Relaxed structures from a DFT study of gaseous HfOF; name: fluorooxohafnium

They can include metastable forms and fragments. An ion may have rearranged or come apart. Learned potentials proposed many of the starting structures.

The neutral form of HfOF (1 F, 1 Hf and 1 O atoms, doublet), relaxed in ωB97X-D3(BJ):
3
pbc="F F F"
Hf -0.17 -0.453 0.495
O 1.482 0.068 0.308
F -1.312 0.384 -0.803

The cation of HfOF (1 F, 1 Hf and 1 O atoms, charge +1, singlet), relaxed in ωB97X-D3(BJ):
3
pbc="F F F"
Hf -0.576 -0.015 0.414
O -0.025 1.401 -0.356
F 0.601 -1.386 -0.057

The anion of HfOF (1 F, 1 Hf and 1 O atoms, charge -1, singlet), relaxed in ωB97X-D3(BJ):
3
pbc="F F F"
Hf -0.137 -0.44 0.507
O 1.536 0.122 0.292
F -1.4 0.318 -0.799
